Relaxed surfaces of TiRh3Te6 (C2/m)

Miller indices refer to the conventional cell with roughly a = 20.9 Å, b = 3.9 Å, c = 9.0 Å, beta = 140.5°. A slab's termination, or an adsorbate's site, needn't be the most stable one. Unless it was free, the lattice is the bulk crystal's, which may come from another functional.

A (100) slab (6 Rh, 12 Te and 2 Ti atoms), relaxed in RPBE:
20
Lattice="4.0404 0 0 0 9.1746 0 0 0 26.5482" pbc="T T F"
Te 0 4.949 7.557
Te 0 8.481 7.826
Rh 2.02 6.671 8.039
Te 2.02 2.133 9.673
Ti 2.02 8.455 9.851
Rh 0 3.88 10.069
Te 2.02 5.579 10.462
Te 0 8.348 11.865
Rh 2.02 1.045 12.116
Te 0 2.781 12.52
Te 2.02 5.56 14.028
Rh 0 7.296 14.432
Te 2.02 9.167 14.683
Te 0 2.762 16.086
Rh 2.02 4.46 16.48
Ti 0 9.061 16.697
Te 0 6.208 16.875
Rh 0 1.67 18.509
Te 2.02 9.034 18.722
Te 2.02 3.392 18.991

A (100) slab with O added as an adsorbate (1 O, 12 Rh, 24 Te and 4 Ti atoms), relaxed in RPBE with the first 26 atoms held:
41
Lattice="8.0808 0 0 0 9.1746 0 0 0 26.5482" pbc="T T F"
Te 0 4.949 6.307
Te 4.04 4.949 6.307
Te 0 8.481 6.576
Te 4.04 8.481 6.576
Rh 2.02 6.671 6.789
Rh 6.061 6.671 6.789
Te 2.02 2.133 8.423
Te 6.061 2.133 8.423
Ti 2.02 8.455 8.601
Ti 6.061 8.455 8.601
Rh 0 3.88 8.819
Rh 4.04 3.88 8.819
Te 2.02 5.579 9.212
Te 6.061 5.579 9.212
Te 0 8.348 10.615
Te 4.04 8.348 10.615
Rh 2.02 1.045 10.866
Rh 6.061 1.045 10.866
Te 0 2.781 11.27
Te 4.04 2.781 11.27
Te 2.02 5.56 12.778
Te 6.061 5.56 12.778
Rh 0 7.296 13.182
Rh 4.04 7.296 13.182
Te 2.02 9.167 13.433
Te 6.061 9.167 13.433
Te 0.001 2.687 15.015
Te 4.04 2.687 15.015
Rh 6.061 4.455 15.237
Rh 2.02 4.431 15.301
Te 4.056 6.172 15.588
Te 8.065 6.172 15.588
Ti 0.333 9.036 15.749
Ti 3.707 9.036 15.749
O 2.02 8.482 16.268
Rh 0.032 1.77 17.53
Rh 4.008 1.77 17.53
Te 6.061 9.02 17.532
Te 6.061 3.472 17.734
Te 2.02 3.544 17.852
Te 2.02 0.664 18.911

A (100) slab with CO added as an adsorbate (1 C, 1 O, 12 Rh, 24 Te and 4 Ti atoms), relaxed in RPBE with the first 26 atoms held:
42
Lattice="8.0808 0 0 0 9.1746 0 0 0 26.5482" pbc="T T F"
Te 0 4.949 6.307
Te 4.04 4.949 6.307
Te 0 8.481 6.576
Te 4.04 8.481 6.576
Rh 2.02 6.671 6.789
Rh 6.061 6.671 6.789
Te 2.02 2.133 8.423
Te 6.061 2.133 8.423
Ti 2.02 8.455 8.601
Ti 6.061 8.455 8.601
Rh 0 3.88 8.819
Rh 4.04 3.88 8.819
Te 2.02 5.579 9.212
Te 6.061 5.579 9.212
Te 0 8.348 10.615
Te 4.04 8.348 10.615
Rh 2.02 1.045 10.866
Rh 6.061 1.045 10.866
Te 0 2.781 11.27
Te 4.04 2.781 11.27
Te 2.02 5.56 12.778
Te 6.061 5.56 12.778
Rh 0 7.296 13.182
Rh 4.04 7.296 13.182
Te 2.02 9.167 13.433
Te 6.061 9.167 13.433
Te 4.041 2.802 14.834
Te 0 2.701 15.051
Rh 2.033 4.486 15.283
Rh 6.048 4.486 15.283
Ti 4.041 9.138 15.39
Ti 0 9.046 15.483
Te 0 6.247 15.619
Te 4.041 6.246 15.631
Rh 4.041 1.745 17.284
Te 2.028 9.076 17.459
Te 6.053 9.076 17.46
Rh 0 1.85 17.679
Te 2.131 3.551 17.809
Te 5.95 3.551 17.81
C 0.003 1.602 19.549
O 0.009 1.484 20.7

A (100) slab (12 Rh, 24 Te and 4 Ti atoms), relaxed in RPBE with the first 26 atoms held:
40
Lattice="8.0808 0 0 0 9.1746 0 0 0 26.5482" pbc="T T F"
Te 0 4.949 6.307
Te 4.04 4.949 6.307
Te 0 8.481 6.576
Te 4.04 8.481 6.576
Rh 2.02 6.671 6.789
Rh 6.061 6.671 6.789
Te 2.02 2.133 8.423
Te 6.061 2.133 8.423
Ti 2.02 8.455 8.601
Ti 6.061 8.455 8.601
Rh 0 3.88 8.819
Rh 4.04 3.88 8.819
Te 2.02 5.579 9.212
Te 6.061 5.579 9.212
Te 0 8.348 10.615
Te 4.04 8.348 10.615
Rh 2.02 1.045 10.866
Rh 6.061 1.045 10.866
Te 0 2.781 11.27
Te 4.04 2.781 11.27
Te 2.02 5.56 12.778
Te 6.061 5.56 12.778
Rh 0 7.296 13.182
Rh 4.04 7.296 13.182
Te 2.02 9.167 13.433
Te 6.061 9.167 13.433
Te 0 2.764 14.838
Te 4.04 2.764 14.838
Rh 2.02 4.464 15.232
Rh 6.061 4.464 15.232
Ti 0 9.065 15.448
Ti 4.04 9.064 15.448
Te 0 6.211 15.625
Te 4.04 6.211 15.626
Rh 0 1.676 17.262
Rh 4.04 1.676 17.262
Te 2.02 9.039 17.477
Te 6.061 9.039 17.477
Te 2.021 3.399 17.748
Te 6.06 3.399 17.748
